Relaxed structures from a DFT study of the reaction SiCl2(g) + H* → SiHCl2* (insertion in a surface bond) at a surface Si atom on H-covered Si(110)

They can include metastable forms and reference structures, such as a clean host or a free molecule. Learned potentials proposed many of the starting structures, and made any amorphous part.

A slab (Cl2H24Si61), relaxed in r2SCAN+rVV10 with the first 24 atoms held:
87
Lattice="11.5311 0 0 0 10.8716 0 0 0 25" pbc="T T F"
H 0 0.499 6
H 3.844 0.499 6
H 7.687 0.499 6
H 1.922 3.578 6
H 5.766 3.578 6
H 9.609 3.578 6
H 0 5.934 6
H 3.844 5.934 6
H 7.687 5.934 6
H 1.922 9.014 6
H 5.766 9.014 6
H 9.609 9.014 6
Si 0 1.359 7.217
Si 3.844 1.359 7.217
Si 7.687 1.359 7.217
Si 1.922 2.718 7.217
Si 5.766 2.718 7.217
Si 9.609 2.718 7.217
Si 0 6.795 7.217
Si 3.844 6.795 7.217
Si 7.687 6.795 7.217
Si 1.922 8.154 7.217
Si 5.766 8.154 7.217
Si 9.609 8.154 7.217
Si 1.921 4.078 9.13
Si 5.765 4.081 9.124
Si 9.609 4.078 9.13
Si 0 5.436 9.131
Si 3.843 5.436 9.13
Si 7.688 5.437 9.13
Si 1.921 9.512 9.13
Si 5.765 9.512 9.132
Si 9.609 9.513 9.13
Si 0 10.87 9.129
Si 3.843 10.869 9.129
Si 7.687 10.869 9.13
Si -0.001 1.355 11.049
Si 3.842 1.356 11.048
Si 7.688 1.356 11.049
Si 1.92 2.715 11.046
Si 5.765 2.712 11.033
Si 9.61 2.715 11.046
Si 3.843 6.797 11.048
Si 7.687 6.797 11.048
Si -0.001 6.796 11.051
Si 1.921 8.156 11.051
Si 5.765 8.158 11.056
Si 9.608 8.156 11.051
Si 5.765 4.087 12.939
Si -0.001 0 12.972
Si 3.844 0.005 12.974
Si 7.685 0.005 12.975
Si 1.919 4.071 12.966
Si 9.61 4.07 12.966
Si -0.001 5.434 12.97
Si 3.836 5.436 12.965
Si 7.693 5.436 12.965
Si 1.922 9.513 12.973
Si 5.765 9.511 12.984
Si 9.607 9.513 12.974
Si 5.764 2.673 14.806
Si -0.001 1.366 14.883
Si 3.825 1.367 14.899
Si 7.704 1.367 14.9
Si 1.911 2.721 14.889
Si 9.618 2.72 14.889
Si -0.001 6.799 14.882
Si 3.84 6.793 14.881
Si 7.689 6.793 14.882
Si 1.921 8.141 14.882
Si 5.764 8.132 14.893
Si 9.608 8.141 14.882
H 5.764 3.678 16.012
H -0.001 0.491 16.095
H 3.859 0.477 16.096
H 7.669 0.479 16.097
H 1.898 3.609 16.087
H 9.632 3.609 16.087
H -0.001 5.926 16.095
H 3.831 5.905 16.086
H 7.697 5.905 16.086
H 1.925 9.014 16.096
H 5.764 9.002 16.108
H 9.604 9.013 16.096
Si 5.762 4.118 17.83
Cl 4.136 2.859 18.298
Cl 7.394 2.866 18.297

A slab (Cl2H24Si61), relaxed in r2SCAN+rVV10 with the first 24 atoms held:
87
Lattice="11.5311 0 0 0 10.8716 0 0 0 25" pbc="T T F"
H 0 0.499 6
H 3.844 0.499 6
H 7.687 0.499 6
H 1.922 3.578 6
H 5.766 3.578 6
H 9.609 3.578 6
H 0 5.934 6
H 3.844 5.934 6
H 7.687 5.934 6
H 1.922 9.014 6
H 5.766 9.014 6
H 9.609 9.014 6
Si 0 1.359 7.217
Si 3.844 1.359 7.217
Si 7.687 1.359 7.217
Si 1.922 2.718 7.217
Si 5.766 2.718 7.217
Si 9.609 2.718 7.217
Si 0 6.795 7.217
Si 3.844 6.795 7.217
Si 7.687 6.795 7.217
Si 1.922 8.154 7.217
Si 5.766 8.154 7.217
Si 9.609 8.154 7.217
Si 0 0 9.131
Si 3.844 -0.001 9.129
Si 1.922 4.078 9.13
Si 5.765 4.078 9.13
Si 9.609 4.078 9.129
Si 0 5.435 9.129
Si 3.843 5.435 9.13
Si 7.687 5.436 9.131
Si 1.921 9.513 9.131
Si 5.764 9.512 9.13
Si 9.61 9.513 9.129
Si 7.687 10.869 9.126
Si 0.001 1.36 11.049
Si 3.843 1.36 11.046
Si 7.687 1.363 11.039
Si 1.923 2.72 11.049
Si 9.61 2.719 11.048
Si -0.001 6.793 11.048
Si 3.842 6.794 11.05
Si 1.92 8.153 11.05
Si 5.765 8.151 11.048
Si 9.609 8.151 11.044
Si 5.764 2.721 11.05
Si 7.687 6.792 11.053
Si 7.688 10.857 12.945
Si 0 0.002 12.969
Si 3.841 0.002 12.964
Si 1.922 4.076 12.971
Si 5.764 4.08 12.972
Si 9.606 4.076 12.968
Si 0 5.435 12.97
Si 3.842 5.44 12.973
Si 7.687 5.442 12.983
Si 1.921 9.511 12.97
Si 5.759 9.509 12.968
Si 9.615 9.508 12.963
Si 7.69 1.404 14.814
Si 0.003 1.36 14.888
Si 3.835 1.356 14.882
Si 1.921 2.709 14.882
Si 5.748 2.712 14.887
Si 9.626 2.719 14.891
Si 0.001 6.802 14.879
Si 3.846 6.808 14.885
Si 7.691 6.813 14.896
Si 1.922 8.146 14.882
Si 5.767 8.153 14.886
Si 9.616 8.152 14.879
H 7.634 0.478 16.047
H 0 0.487 16.1
H 3.825 0.474 16.086
H 1.923 3.583 16.095
H 5.776 3.578 16.103
H 9.607 3.606 16.089
H 3.847 5.932 16.096
H 7.691 5.937 16.106
H 11.529 5.929 16.091
H 1.917 9.022 16.093
H 5.758 9.046 16.088
H 9.635 9.045 16.074
Si 6.862 0.533 17.894
Cl 8.069 2.172 18.437
Cl 8.094 9.792 18.447

A slab (Cl2H24Si61), relaxed in r2SCAN+rVV10 with the first 24 atoms held:
87
Lattice="11.5311 0 0 0 10.8716 0 0 0 25" pbc="T T F"
H 0 0.499 6
H 3.844 0.499 6
H 7.687 0.499 6
H 1.922 3.578 6
H 5.766 3.578 6
H 9.609 3.578 6
H 0 5.934 6
H 3.844 5.934 6
H 7.687 5.934 6
H 1.922 9.014 6
H 5.766 9.014 6
H 9.609 9.014 6
Si 0 1.359 7.217
Si 3.844 1.359 7.217
Si 7.687 1.359 7.217
Si 1.922 2.718 7.217
Si 5.766 2.718 7.217
Si 9.609 2.718 7.217
Si 0 6.795 7.217
Si 3.844 6.795 7.217
Si 7.687 6.795 7.217
Si 1.922 8.154 7.217
Si 5.766 8.154 7.217
Si 9.609 8.154 7.217
Si 1.922 4.078 9.129
Si 5.765 4.08 9.126
Si 9.61 4.078 9.13
Si 0 5.436 9.13
Si 3.843 5.436 9.13
Si 7.688 5.436 9.131
Si 1.922 9.513 9.13
Si 5.765 9.513 9.131
Si 9.609 9.513 9.13
Si 0 10.87 9.13
Si 3.844 10.87 9.13
Si 7.688 10.87 9.128
Si 0 1.357 11.049
Si 3.842 1.358 11.049
Si 7.69 1.358 11.045
Si 1.921 2.717 11.045
Si 5.766 2.713 11.038
Si 9.611 2.717 11.048
Si 0 6.796 11.049
Si 3.845 6.796 11.05
Si 7.686 6.796 11.049
Si 9.609 8.154 11.049
Si 1.923 8.155 11.051
Si 5.765 8.157 11.053
Si 5.766 4.084 12.947
Si 3.843 0.004 12.973
Si 7.689 0.001 12.964
Si 1.92 4.077 12.962
Si 9.611 4.075 12.967
Si 0 5.438 12.969
Si 3.841 5.437 12.97
Si 7.691 5.438 12.97
Si 1.923 9.511 12.974
Si 5.765 9.514 12.977
Si 9.61 9.51 12.971
Si 0.001 10.87 12.97
Si 5.77 2.674 14.839
Si 0.001 1.368 14.88
Si 3.823 1.369 14.893
Si 7.71 1.357 14.885
Si 1.911 2.725 14.882
Si 9.616 2.719 14.885
Si 0.001 6.801 14.883
Si 3.848 6.796 14.887
Si 7.686 6.799 14.885
Si 1.925 8.139 14.884
Si 5.766 8.144 14.887
Si 9.609 8.142 14.883
H 5.776 3.638 16.018
H 0.003 0.497 16.094
H 3.836 0.49 16.101
H 7.701 0.47 16.085
H 1.895 3.61 16.083
H 9.614 3.593 16.096
H 0 5.924 16.093
H 3.854 5.912 16.093
H 7.684 5.916 16.091
H 1.926 9.015 16.095
H 5.764 9.018 16.099
H 9.609 9.018 16.094
Si 5.792 2.649 17.896
Cl 4.031 3.699 18.365
Cl 7.276 4.033 18.446
